Relaxed structures from a DFT study of the etch step *ZnF + HF(g) → *ZnF-F + H (on 1 O) (HF splitting its H-F bond; once the site has reacted with 1 HF) on bare amorphous InGaZnO4

They can include metastable forms, forms that only their symmetry keeps from distorting, and reference structures, such as a clean host or a free molecule. Many lattices were held, and may come from another functional. Learned potentials proposed many of the starting structures, and made any amorphous part.

A slab (1 F, 12 Ga, 7 H, 12 In, 51 O and 12 Zn atoms), relaxed in r2SCAN+rVV10 with the first 49 atoms held:
95
Lattice="10.829 0 0 0.3179 10.7511 0 0 0 25" pbc="T T F"
H 6.159 1.301 6.038
H 9.985 6.903 6
O 6.706 1.677 6.732
H 1.831 8.44 6.737
O 10.09 6.826 6.95
O 8.868 9.608 7.05
H 6.772 5.285 7.134
O 2.513 8.651 7.381
H 3.297 10.146 7.561
Zn 3.717 7.121 7.902
Zn 6.086 3.032 8.03
O 6.423 4.947 7.963
O 2.601 5.678 8.016
In 7.698 0.346 8.124
Zn 0.766 6.134 8.088
Ga 9.493 8.29 8.071
O 3.888 10.652 8.162
O 5.386 7.717 8.442
O 4.489 2.702 9.114
O 0.259 7.92 9.051
O 1.716 3.176 9.243
Zn 1.709 9.127 9.236
Ga 4.83 9.322 9.173
O 7.258 2.042 9.269
In 2.622 1.39 9.402
H 9.552 5.044 9.396
O 10.501 5.272 9.447
O 6.345 10.305 9.376
O 8.415 7.617 9.45
In 3.377 4.463 9.578
In 6.727 6.307 9.645
O 9.246 10.389 9.787
O 0.994 0.127 9.881
O 3.435 8.629 10.243
In 5.629 1.426 10.6
O 8.09 4.944 10.619
O 4.987 5.459 10.582
Ga 10.218 0.599 10.681
O 9.913 2.411 10.734
Zn 8.079 2.971 10.749
In 10.23 7.105 10.838
In 7.68 9.351 10.783
In 0.573 3.853 10.89
O 3.678 0.929 11.12
O 2.184 5.177 11.183
Zn 4.381 7.154 11.381
O 6.287 7.765 11.385
O 6.467 2.804 11.964
Zn 2.419 8.977 11.968
O 0.598 8.445 11.941
O 6.546 0.063 12.014
O 10.421 5.489 12.203
O 8.82 8.261 12.177
Zn 5.676 4.553 12.293
O 1.498 2.472 12.432
Ga 8.684 4.97 12.444
O 9.899 0.303 12.505
Ga 2.926 1.267 12.786
O 3.255 7.351 12.939
Ga 10.183 9.24 13.076
In 2.362 5.455 13.227
O 7.141 5.65 13.181
Ga 7.095 7.525 13.151
O 2.823 10.286 13.281
O 9.005 3.367 13.414
In 10.615 1.985 13.581
O 4.24 4.577 13.602
In 6.414 1.173 13.694
O 4.342 1.678 13.919
O 5.754 8.456 14.259
Zn 3.839 8.466 14.483
O 8.333 7.878 14.573
O 1.237 4.8 14.831
O 10.688 9.662 14.771
Ga 4.655 3.295 14.859
O 6.498 2.912 14.962
Zn 1.823 10.396 14.974
O 1.18 1.498 15.059
Ga 8.189 3.506 15.11
O 7.599 10.715 15.238
Ga 7.032 8.984 15.521
O 9.302 2.071 15.743
O 8.797 5.083 15.804
O 2.468 8.789 15.771
Zn 9.127 0.039 15.89
Ga 10.71 5.156 16.088
In 1.893 3.101 16.164
Ga 8.583 6.945 16.184
Zn 0.642 8.456 16.271
H 9.97 2.509 16.369
O 3.827 3.341 16.443
O 10.426 6.903 16.586
O 7.359 7.99 17.022
O 0.162 3.646 17.066
F 10.448 9.91 17.286

A slab (1 F, 12 Ga, 7 H, 12 In, 51 O and 12 Zn atoms), relaxed in r2SCAN+rVV10 with the first 49 atoms held:
95
Lattice="10.829 0 0 0.3179 10.7511 0 0 0 25" pbc="T T F"
H 6.159 1.301 6.038
H 9.985 6.903 6
O 6.706 1.677 6.732
H 1.831 8.44 6.737
O 10.09 6.826 6.95
O 8.868 9.608 7.05
H 6.772 5.285 7.134
O 2.513 8.651 7.381
H 3.297 10.146 7.561
Zn 3.717 7.121 7.902
Zn 6.086 3.032 8.03
O 6.423 4.947 7.963
O 2.601 5.678 8.016
In 7.698 0.346 8.124
Zn 0.766 6.134 8.088
Ga 9.493 8.29 8.071
O 3.888 10.652 8.162
O 5.386 7.717 8.442
O 4.489 2.702 9.114
O 0.259 7.92 9.051
O 1.716 3.176 9.243
Zn 1.709 9.127 9.236
Ga 4.83 9.322 9.173
O 7.258 2.042 9.269
In 2.622 1.39 9.402
H 9.552 5.044 9.396
O 10.501 5.272 9.447
O 6.345 10.305 9.376
O 8.415 7.617 9.45
In 3.377 4.463 9.578
In 6.727 6.307 9.645
O 9.246 10.389 9.787
O 0.994 0.127 9.881
O 3.435 8.629 10.243
In 5.629 1.426 10.6
O 8.09 4.944 10.619
O 4.987 5.459 10.582
Ga 10.218 0.599 10.681
O 9.913 2.411 10.734
Zn 8.079 2.971 10.749
In 10.23 7.105 10.838
In 7.68 9.351 10.783
In 0.573 3.853 10.89
O 3.678 0.929 11.12
O 2.184 5.177 11.183
Zn 4.381 7.154 11.381
O 6.287 7.765 11.385
O 6.467 2.804 11.964
Zn 2.419 8.977 11.968
O 0.6 8.453 11.932
O 6.55 0.056 12.014
O 10.434 5.532 12.205
O 8.812 8.293 12.23
Zn 5.68 4.549 12.297
O 1.502 2.46 12.426
Ga 8.7 4.98 12.432
O 9.966 0.312 12.519
Ga 2.935 1.265 12.815
O 3.231 7.314 12.925
Ga 7.104 7.496 13.111
Ga 10.229 9.282 13.072
In 2.357 5.387 13.239
O 7.151 5.648 13.176
O 9.038 3.41 13.34
O 2.903 10.24 13.302
O 4.261 4.58 13.618
In 6.445 1.209 13.67
In 10.665 2.004 13.667
O 4.378 1.691 13.903
O 5.771 8.34 14.297
Zn 3.849 8.475 14.389
O 8.309 7.793 14.612
O 1.22 4.698 14.836
O 10.737 9.611 14.816
O 6.557 2.921 14.946
Ga 4.708 3.292 14.868
O 1.429 1.502 15.016
Zn 1.895 10.402 15.016
Ga 8.31 3.364 15.082
O 7.52 10.688 15.216
O 9.416 1.924 15.426
Ga 7.063 8.972 15.447
Zn 9.101 0.103 15.842
O 2.518 8.75 15.751
O 8.875 4.939 15.907
Zn 0.747 8.201 15.968
Ga 8.683 6.787 16.079
Ga 10.804 5.032 16.224
In 1.984 3.056 16.266
O 3.934 3.343 16.47
O 10.475 6.84 16.558
O 7.514 7.977 17.067
F 9.485 9.621 17.28
O 0.535 3.839 17.418
H 8.171 8.591 17.501

A slab (1 F, 12 Ga, 7 H, 12 In, 51 O and 12 Zn atoms), relaxed in r2SCAN+rVV10 with the first 49 atoms held:
95
Lattice="10.829 0 0 0.3179 10.7511 0 0 0 25" pbc="T T F"
H 6.159 1.301 6.038
H 9.985 6.903 6
O 6.706 1.677 6.732
H 1.831 8.44 6.737
O 10.09 6.826 6.95
O 8.868 9.608 7.05
H 6.772 5.285 7.134
O 2.513 8.651 7.381
H 3.297 10.146 7.561
Zn 3.717 7.121 7.902
Zn 6.086 3.032 8.03
O 6.423 4.947 7.963
O 2.601 5.678 8.016
In 7.698 0.346 8.124
Zn 0.766 6.134 8.088
Ga 9.493 8.29 8.071
O 3.888 10.652 8.162
O 5.386 7.717 8.442
O 4.489 2.702 9.114
O 0.259 7.92 9.051
O 1.716 3.176 9.243
Zn 1.709 9.127 9.236
Ga 4.83 9.322 9.173
O 7.258 2.042 9.269
In 2.622 1.39 9.402
H 9.552 5.044 9.396
O 10.501 5.272 9.447
O 6.345 10.305 9.376
O 8.415 7.617 9.45
In 3.377 4.463 9.578
In 6.727 6.307 9.645
O 9.246 10.389 9.787
O 0.994 0.127 9.881
O 3.435 8.629 10.243
In 5.629 1.426 10.6
O 8.09 4.944 10.619
O 4.987 5.459 10.582
Ga 10.218 0.599 10.681
O 9.913 2.411 10.734
Zn 8.079 2.971 10.749
In 10.23 7.105 10.838
In 7.68 9.351 10.783
In 0.573 3.853 10.89
O 3.678 0.929 11.12
O 2.184 5.177 11.183
Zn 4.381 7.154 11.381
O 6.287 7.765 11.385
O 6.467 2.804 11.964
Zn 2.419 8.977 11.968
O 6.542 0.063 11.981
O 0.604 8.427 11.964
O 10.435 5.528 12.206
O 8.809 8.299 12.234
Zn 5.707 4.567 12.299
O 1.5 2.471 12.433
Ga 8.703 4.975 12.437
O 9.989 0.296 12.526
Ga 2.923 1.267 12.806
O 3.244 7.319 12.928
Ga 7.118 7.533 13.141
Ga 10.224 9.269 13.085
In 2.374 5.388 13.237
O 7.175 5.673 13.193
O 9.043 3.386 13.326
O 2.904 10.245 13.293
In 6.377 1.205 13.636
O 4.287 4.612 13.626
In 10.678 1.992 13.668
O 4.34 1.728 13.904
O 5.849 8.374 14.339
Zn 3.943 8.445 14.386
O 8.383 7.803 14.63
O 1.249 4.688 14.845
O 6.551 2.913 14.938
Ga 4.717 3.32 14.874
O 10.733 9.584 14.852
O 1.428 1.465 15.03
Zn 1.916 10.362 15.008
Ga 8.309 3.302 15.06
O 7.469 10.684 15.079
O 9.436 1.887 15.434
Ga 7.184 8.955 15.563
Zn 9.021 0.065 15.703
O 2.529 8.677 15.683
Zn 0.789 8.053 15.823
O 8.919 4.844 15.893
Ga 8.65 6.668 16.018
Ga 10.824 4.988 16.234
In 2.009 3.024 16.256
O 3.952 3.344 16.482
O 10.451 6.802 16.529
O 7.105 7.397 16.873
F 8.67 9.436 16.938
O 0.58 3.814 17.435
H 7.242 7.66 17.792

A slab (1 F, 12 Ga, 7 H, 12 In, 51 O and 12 Zn atoms), relaxed in r2SCAN+rVV10 with the first 49 atoms held:
95
Lattice="10.829 0 0 0.3179 10.7511 0 0 0 27.5" pbc="T T F"
H 6.159 1.301 6.038
H 9.985 6.903 6
O 6.706 1.677 6.732
H 1.831 8.44 6.737
O 10.09 6.826 6.95
O 8.868 9.608 7.05
H 6.772 5.285 7.134
O 2.513 8.651 7.381
H 3.297 10.146 7.561
Zn 3.717 7.121 7.902
Zn 6.086 3.032 8.03
O 6.423 4.947 7.963
O 2.601 5.678 8.016
In 7.698 0.346 8.124
Zn 0.766 6.134 8.088
Ga 9.493 8.29 8.071
O 3.888 10.652 8.162
O 5.386 7.717 8.442
O 4.489 2.702 9.114
O 0.259 7.92 9.051
O 1.716 3.176 9.243
Zn 1.709 9.127 9.236
Ga 4.83 9.322 9.173
O 7.258 2.042 9.269
In 2.622 1.39 9.402
H 9.552 5.044 9.396
O 10.501 5.272 9.447
O 6.345 10.305 9.376
O 8.415 7.617 9.45
In 3.377 4.463 9.578
In 6.727 6.307 9.645
O 9.246 10.389 9.787
O 0.994 0.127 9.881
O 3.435 8.629 10.243
In 5.629 1.426 10.6
O 8.09 4.944 10.619
O 4.987 5.459 10.582
Ga 10.218 0.599 10.681
O 9.913 2.411 10.734
Zn 8.079 2.971 10.749
In 10.23 7.105 10.838
In 7.68 9.351 10.783
In 0.573 3.853 10.89
O 3.678 0.929 11.12
O 2.184 5.177 11.183
Zn 4.381 7.154 11.381
O 6.287 7.765 11.385
O 6.467 2.804 11.964
Zn 2.419 8.977 11.968
O 0.597 8.448 11.937
O 6.547 0.063 12.013
O 10.421 5.491 12.203
O 8.819 8.262 12.178
Zn 5.677 4.553 12.289
O 1.497 2.473 12.43
Ga 8.684 4.973 12.443
O 9.898 0.305 12.505
Ga 2.925 1.267 12.785
O 3.253 7.351 12.936
Ga 10.183 9.242 13.071
In 2.362 5.456 13.227
O 7.141 5.65 13.181
Ga 7.094 7.525 13.151
O 2.826 10.285 13.281
O 9.006 3.37 13.41
In 10.615 1.988 13.581
O 4.241 4.579 13.598
In 6.411 1.168 13.696
O 4.342 1.68 13.915
O 5.754 8.457 14.255
Zn 3.838 8.472 14.472
O 8.331 7.874 14.574
O 1.237 4.797 14.83
O 10.688 9.66 14.767
Ga 4.655 3.296 14.854
O 6.497 2.908 14.962
Zn 1.821 10.394 14.972
O 1.186 1.498 15.053
Ga 8.187 3.503 15.105
O 7.595 10.709 15.239
Ga 7.029 8.978 15.523
O 9.305 2.065 15.731
O 8.794 5.077 15.807
O 2.466 8.786 15.764
Zn 9.124 0.033 15.884
Ga 10.708 5.151 16.086
In 1.896 3.099 16.163
Ga 8.581 6.939 16.184
Zn 0.641 8.451 16.265
H 9.971 2.503 16.36
O 3.829 3.344 16.44
O 10.425 6.899 16.581
O 7.357 7.983 17.023
O 0.161 3.638 17.059
F 10.446 9.904 17.281

A slab (2 F, 12 Ga, 8 H, 12 In, 51 O and 12 Zn atoms), relaxed in r2SCAN+rVV10 with the first 49 atoms held:
97
Lattice="10.829 0 0 0.3179 10.7511 0 0 0 27.5" pbc="T T F"
H 6.159 1.301 6.038
H 9.985 6.903 6
O 6.706 1.677 6.732
H 1.831 8.44 6.737
O 10.09 6.826 6.95
O 8.868 9.608 7.05
H 6.772 5.285 7.134
O 2.513 8.651 7.381
H 3.297 10.146 7.561
Zn 3.717 7.121 7.902
Zn 6.086 3.032 8.03
O 6.423 4.947 7.963
O 2.601 5.678 8.016
In 7.698 0.346 8.124
Zn 0.766 6.134 8.088
Ga 9.493 8.29 8.071
O 3.888 10.652 8.162
O 5.386 7.717 8.442
O 4.489 2.702 9.114
O 0.259 7.92 9.051
O 1.716 3.176 9.243
Zn 1.709 9.127 9.236
Ga 4.83 9.322 9.173
O 7.258 2.042 9.269
In 2.622 1.39 9.402
H 9.552 5.044 9.396
O 10.501 5.272 9.447
O 6.345 10.305 9.376
O 8.415 7.617 9.45
In 3.377 4.463 9.578
In 6.727 6.307 9.645
O 9.246 10.389 9.787
O 0.994 0.127 9.881
O 3.435 8.629 10.243
In 5.629 1.426 10.6
O 8.09 4.944 10.619
O 4.987 5.459 10.582
Ga 10.218 0.599 10.681
O 9.913 2.411 10.734
Zn 8.079 2.971 10.749
In 10.23 7.105 10.838
In 7.68 9.351 10.783
In 0.573 3.853 10.89
O 3.678 0.929 11.12
O 2.184 5.177 11.183
Zn 4.381 7.154 11.381
O 6.287 7.765 11.385
O 6.467 2.804 11.964
Zn 2.419 8.977 11.968
O 0.591 8.45 11.933
O 6.548 0.067 11.996
O 10.419 5.491 12.206
O 8.81 8.267 12.203
Zn 5.676 4.554 12.288
O 1.502 2.465 12.398
Ga 8.693 4.944 12.444
O 9.921 0.302 12.511
Ga 2.922 1.251 12.809
O 3.263 7.349 12.921
Ga 7.11 7.497 13.114
Ga 10.2 9.251 13.091
In 2.378 5.458 13.229
O 7.156 5.633 13.185
O 2.818 10.269 13.314
O 9.028 3.357 13.434
In 10.645 1.973 13.585
O 4.257 4.588 13.606
In 6.452 1.217 13.657
O 4.37 1.692 13.902
O 5.806 8.446 14.239
Zn 3.878 8.516 14.409
O 8.326 7.822 14.586
O 10.649 9.581 14.812
Ga 4.683 3.298 14.856
O 1.269 4.817 14.855
O 1.306 1.53 14.973
O 6.532 2.939 14.965
O 7.389 0.01 15.113
Ga 8.238 3.471 15.142
Zn 1.827 10.401 15.106
Ga 7.12 9.081 15.38
O 2.563 8.735 15.731
O 9.389 2.072 15.769
O 8.846 5.06 15.856
Zn 9.279 0.028 16.091
Ga 10.778 5.156 16.139
Ga 8.664 6.906 16.122
In 1.94 3.084 16.173
Zn 0.765 8.42 16.274
H 10.038 2.526 16.402
O 3.87 3.365 16.447
O 10.463 6.923 16.623
O 7.401 8.024 16.996
F 0.597 10.304 17.042
O 0.233 3.653 17.113
H 7.947 8.732 17.509
F 8.786 9.905 17.587

A slab (2 F, 12 Ga, 8 H, 12 In, 51 O and 12 Zn atoms), relaxed in r2SCAN+rVV10 with the first 49 atoms held:
97
Lattice="10.829 0 0 0.3179 10.7511 0 0 0 27.5" pbc="T T F"
H 6.159 1.301 6.038
H 9.985 6.903 6
O 6.706 1.677 6.732
H 1.831 8.44 6.737
O 10.09 6.826 6.95
O 8.868 9.608 7.05
H 6.772 5.285 7.134
O 2.513 8.651 7.381
H 3.297 10.146 7.561
Zn 3.717 7.121 7.902
Zn 6.086 3.032 8.03
O 6.423 4.947 7.963
O 2.601 5.678 8.016
In 7.698 0.346 8.124
Zn 0.766 6.134 8.088
Ga 9.493 8.29 8.071
O 3.888 10.652 8.162
O 5.386 7.717 8.442
O 4.489 2.702 9.114
O 0.259 7.92 9.051
O 1.716 3.176 9.243
Zn 1.709 9.127 9.236
Ga 4.83 9.322 9.173
O 7.258 2.042 9.269
In 2.622 1.39 9.402
H 9.552 5.044 9.396
O 10.501 5.272 9.447
O 6.345 10.305 9.376
O 8.415 7.617 9.45
In 3.377 4.463 9.578
In 6.727 6.307 9.645
O 9.246 10.389 9.787
O 0.994 0.127 9.881
O 3.435 8.629 10.243
In 5.629 1.426 10.6
O 8.09 4.944 10.619
O 4.987 5.459 10.582
Ga 10.218 0.599 10.681
O 9.913 2.411 10.734
Zn 8.079 2.971 10.749
In 10.23 7.105 10.838
In 7.68 9.351 10.783
In 0.573 3.853 10.89
O 3.678 0.929 11.12
O 2.184 5.177 11.183
Zn 4.381 7.154 11.381
O 6.287 7.765 11.385
O 6.467 2.804 11.964
Zn 2.419 8.977 11.968
O 6.531 0.058 12.008
O 0.605 8.394 12.024
O 10.445 5.514 12.209
O 8.827 8.277 12.18
Zn 5.713 4.566 12.276
Ga 8.701 4.996 12.421
O 9.955 0.251 12.524
O 1.481 2.488 12.463
Ga 2.908 1.275 12.791
O 3.255 7.332 12.919
Ga 7.152 7.529 13.128
In 2.383 5.439 13.209
O 7.164 5.665 13.179
Ga 10.199 9.207 13.165
O 9.001 3.379 13.275
O 2.848 10.281 13.265
In 10.604 1.956 13.621
O 4.277 4.621 13.595
In 6.362 1.154 13.691
O 4.311 1.729 13.937
O 5.834 8.414 14.241
Zn 3.951 8.401 14.424
O 8.421 7.864 14.561
O 1.273 4.687 14.814
O 6.524 2.897 14.949
Ga 4.72 3.353 14.851
O 10.688 9.626 14.917
O 1.298 1.411 15.037
Ga 8.253 3.408 15
Zn 1.867 10.299 14.972
O 7.522 10.679 15.204
O 9.439 2.066 15.484
Ga 7.087 8.934 15.534
O 2.582 8.676 15.674
Zn 9.062 0.179 15.759
O 8.854 4.993 15.755
In 2.021 2.991 16.045
Ga 10.727 5.086 15.973
Ga 8.63 6.868 16.133
Zn 0.84 8.235 16.226
O 3.882 3.476 16.44
O 10.485 6.802 16.536
H 10.448 2.94 16.898
O 7.391 7.869 16.991
O 0.293 3.626 17.119
F 9.578 10.576 17.647
F 0.675 9.395 17.827
H 10.552 9.973 17.819

A slab (2 F, 12 Ga, 8 H, 12 In, 51 O and 12 Zn atoms), relaxed in r2SCAN+rVV10 with the first 49 atoms held:
97
Lattice="10.829 0 0 0.3179 10.7511 0 0 0 27.5" pbc="T T F"
H 6.159 1.301 6.038
H 9.985 6.903 6
O 6.706 1.677 6.732
H 1.831 8.44 6.737
O 10.09 6.826 6.95
O 8.868 9.608 7.05
H 6.772 5.285 7.134
O 2.513 8.651 7.381
H 3.297 10.146 7.561
Zn 3.717 7.121 7.902
Zn 6.086 3.032 8.03
O 6.423 4.947 7.963
O 2.601 5.678 8.016
In 7.698 0.346 8.124
Zn 0.766 6.134 8.088
Ga 9.493 8.29 8.071
O 3.888 10.652 8.162
O 5.386 7.717 8.442
O 4.489 2.702 9.114
O 0.259 7.92 9.051
O 1.716 3.176 9.243
Zn 1.709 9.127 9.236
Ga 4.83 9.322 9.173
O 7.258 2.042 9.269
In 2.622 1.39 9.402
H 9.552 5.044 9.396
O 10.501 5.272 9.447
O 6.345 10.305 9.376
O 8.415 7.617 9.45
In 3.377 4.463 9.578
In 6.727 6.307 9.645
O 9.246 10.389 9.787
O 0.994 0.127 9.881
O 3.435 8.629 10.243
In 5.629 1.426 10.6
O 8.09 4.944 10.619
O 4.987 5.459 10.582
Ga 10.218 0.599 10.681
O 9.913 2.411 10.734
Zn 8.079 2.971 10.749
In 10.23 7.105 10.838
In 7.68 9.351 10.783
In 0.573 3.853 10.89
O 3.678 0.929 11.12
O 2.184 5.177 11.183
Zn 4.381 7.154 11.381
O 6.287 7.765 11.385
O 6.467 2.804 11.964
Zn 2.419 8.977 11.968
O 6.557 0.069 12.013
O 0.604 8.423 11.984
O 10.419 5.498 12.202
O 8.829 8.277 12.168
Zn 5.674 4.549 12.299
O 1.504 2.446 12.357
Ga 8.682 4.987 12.428
O 9.945 0.292 12.535
Ga 2.919 1.257 12.799
O 3.269 7.337 12.936
Ga 7.136 7.527 13.131
Ga 10.19 9.235 13.111
In 2.381 5.428 13.234
O 7.144 5.656 13.184
O 8.97 3.369 13.35
O 2.903 10.243 13.293
In 10.633 2.055 13.549
O 4.256 4.566 13.615
In 6.417 1.192 13.684
O 4.343 1.667 13.923
O 5.857 8.49 14.248
Zn 3.948 8.539 14.361
O 8.415 7.851 14.538
O 1.241 4.692 14.778
O 1.261 1.473 14.911
Ga 4.607 3.278 14.886
O 10.72 9.561 14.855
O 6.476 2.915 14.973
Zn 1.854 10.379 14.987
Ga 8.165 3.52 15.051
O 7.695 10.726 15.189
Ga 7.156 8.995 15.499
O 9.359 2.134 15.634
O 2.582 8.759 15.697
Zn 9.21 0.128 15.821
O 8.833 5.064 15.77
Zn 0.885 8.097 15.926
Ga 10.757 5.043 16.023
Ga 8.672 6.917 16.138
H 9.996 2.586 16.32
In 1.884 2.809 16.383
O 3.791 3.315 16.469
O 10.529 6.822 16.52
O 7.533 8.03 17.009
O 0.12 3.563 17.051
F 10.69 10.682 17.361
H 0.609 0.552 17.579
F 1.552 1.027 17.691

A slab (2 F, 12 Ga, 8 H, 12 In, 51 O and 12 Zn atoms), relaxed in r2SCAN+rVV10 with the first 49 atoms held:
97
Lattice="10.829 0 0 0.3179 10.7511 0 0 0 27.5" pbc="T T F"
H 6.159 1.301 6.038
H 9.985 6.903 6
O 6.706 1.677 6.732
H 1.831 8.44 6.737
O 10.09 6.826 6.95
O 8.868 9.608 7.05
H 6.772 5.285 7.134
O 2.513 8.651 7.381
H 3.297 10.146 7.561
Zn 3.717 7.121 7.902
Zn 6.086 3.032 8.03
O 6.423 4.947 7.963
O 2.601 5.678 8.016
In 7.698 0.346 8.124
Zn 0.766 6.134 8.088
Ga 9.493 8.29 8.071
O 3.888 10.652 8.162
O 5.386 7.717 8.442
O 4.489 2.702 9.114
O 0.259 7.92 9.051
O 1.716 3.176 9.243
Zn 1.709 9.127 9.236
Ga 4.83 9.322 9.173
O 7.258 2.042 9.269
In 2.622 1.39 9.402
H 9.552 5.044 9.396
O 10.501 5.272 9.447
O 6.345 10.305 9.376
O 8.415 7.617 9.45
In 3.377 4.463 9.578
In 6.727 6.307 9.645
O 9.246 10.389 9.787
O 0.994 0.127 9.881
O 3.435 8.629 10.243
In 5.629 1.426 10.6
O 8.09 4.944 10.619
O 4.987 5.459 10.582
Ga 10.218 0.599 10.681
O 9.913 2.411 10.734
Zn 8.079 2.971 10.749
In 10.23 7.105 10.838
In 7.68 9.351 10.783
In 0.573 3.853 10.89
O 3.678 0.929 11.12
O 2.184 5.177 11.183
Zn 4.381 7.154 11.381
O 6.287 7.765 11.385
O 6.467 2.804 11.964
Zn 2.419 8.977 11.968
O 0.591 8.442 11.906
O 6.489 0.03 12.036
Zn 5.762 4.572 12.166
O 10.43 5.53 12.211
O 8.792 8.266 12.215
Ga 8.697 4.995 12.437
O 9.856 0.281 12.486
O 1.456 2.523 12.517
Ga 2.879 1.304 12.75
O 3.226 7.365 12.907
Ga 10.205 9.232 13.052
In 2.374 5.469 13.246
O 7.134 5.634 13.181
Ga 7.077 7.504 13.164
O 2.574 10.406 13.156
O 9.014 3.394 13.318
O 4.218 4.445 13.344
In 10.575 1.901 13.635
In 6.356 0.973 13.798
O 4.262 1.617 14.018
O 5.692 8.284 14.333
Ga 4.795 3.308 14.604
O 8.302 7.771 14.626
O 1.054 4.546 14.672
Zn 3.798 7.943 14.746
O 10.697 9.609 14.757
Zn 1.91 10.259 14.93
O 6.514 2.792 14.985
Ga 8.263 3.321 15.025
O 1.226 1.36 15.148
F 3.229 6.068 15.345
O 9.338 1.881 15.437
O 7.471 10.544 15.357
Ga 6.96 8.793 15.61
Zn 9.406 10.741 15.817
In 1.946 3.026 15.876
O 8.84 4.879 15.883
O 2.443 8.733 15.869
H 3.684 4.774 16.037
Ga 10.715 5.136 15.964
O 3.838 3.781 16.183
Ga 8.542 6.777 16.19
Zn 0.588 8.436 16.277
O 10.407 6.827 16.536
O 7.265 7.717 17.067
O 0.576 3.9 17.262
F 10.264 9.766 17.28
H 10.727 3.284 17.572

A slab (1 F, 12 Ga, 7 H, 12 In, 51 O and 12 Zn atoms), relaxed in r2SCAN+rVV10 with the first 49 atoms held:
95
Lattice="10.829 0 0 0.3179 10.7511 0 0 0 27.5" pbc="T T F"
H 6.159 1.301 6.038
H 9.985 6.903 6
O 6.706 1.677 6.732
H 1.831 8.44 6.737
O 10.09 6.826 6.95
O 8.868 9.608 7.05
H 6.772 5.285 7.134
O 2.513 8.651 7.381
H 3.297 10.146 7.561
Zn 3.717 7.121 7.902
Zn 6.086 3.032 8.03
O 6.423 4.947 7.963
O 2.601 5.678 8.016
In 7.698 0.346 8.124
Zn 0.766 6.134 8.088
Ga 9.493 8.29 8.071
O 3.888 10.652 8.162
O 5.386 7.717 8.442
O 4.489 2.702 9.114
O 0.259 7.92 9.051
O 1.716 3.176 9.243
Zn 1.709 9.127 9.236
Ga 4.83 9.322 9.173
O 7.258 2.042 9.269
In 2.622 1.39 9.402
H 9.552 5.044 9.396
O 10.501 5.272 9.447
O 6.345 10.305 9.376
O 8.415 7.617 9.45
In 3.377 4.463 9.578
In 6.727 6.307 9.645
O 9.246 10.389 9.787
O 0.994 0.127 9.881
O 3.435 8.629 10.243
In 5.629 1.426 10.6
O 8.09 4.944 10.619
O 4.987 5.459 10.582
Ga 10.218 0.599 10.681
O 9.913 2.411 10.734
Zn 8.079 2.971 10.749
In 10.23 7.105 10.838
In 7.68 9.351 10.783
In 0.573 3.853 10.89
O 3.678 0.929 11.12
O 2.184 5.177 11.183
Zn 4.381 7.154 11.381
O 6.287 7.765 11.385
O 6.467 2.804 11.964
Zn 2.419 8.977 11.968
O 0.604 8.441 11.934
O 6.536 0.056 12.019
O 10.437 5.516 12.212
O 8.816 8.265 12.186
Zn 5.709 4.56 12.273
Ga 8.693 4.992 12.434
O 9.908 0.288 12.498
O 1.482 2.473 12.466
Ga 2.924 1.27 12.798
O 3.254 7.344 12.938
Ga 10.193 9.236 13.069
In 2.391 5.445 13.209
O 7.147 5.661 13.176
Ga 7.105 7.528 13.15
O 9.02 3.389 13.327
O 2.875 10.267 13.278
In 10.597 1.943 13.635
O 4.27 4.595 13.591
In 6.404 1.129 13.718
O 4.34 1.704 13.939
O 5.775 8.433 14.272
Zn 3.86 8.435 14.484
O 8.361 7.835 14.585
Ga 4.736 3.33 14.845
O 1.275 4.741 14.828
O 10.715 9.655 14.759
O 1.313 1.443 15.033
O 6.543 2.88 14.964
Zn 1.863 10.33 14.961
Ga 8.276 3.385 15.054
O 7.581 10.668 15.267
O 9.435 2.012 15.537
Ga 7.06 8.932 15.547
Zn 9.149 0.096 15.846
O 8.856 4.987 15.799
O 2.463 8.712 15.763
In 2.021 3.041 16.03
Ga 10.734 5.156 15.99
Ga 8.581 6.862 16.171
Zn 0.609 8.454 16.26
O 3.895 3.465 16.434
O 10.441 6.857 16.573
H 10.458 2.983 16.888
O 7.344 7.876 17.021
O 0.301 3.669 17.116
F 10.389 9.869 17.268
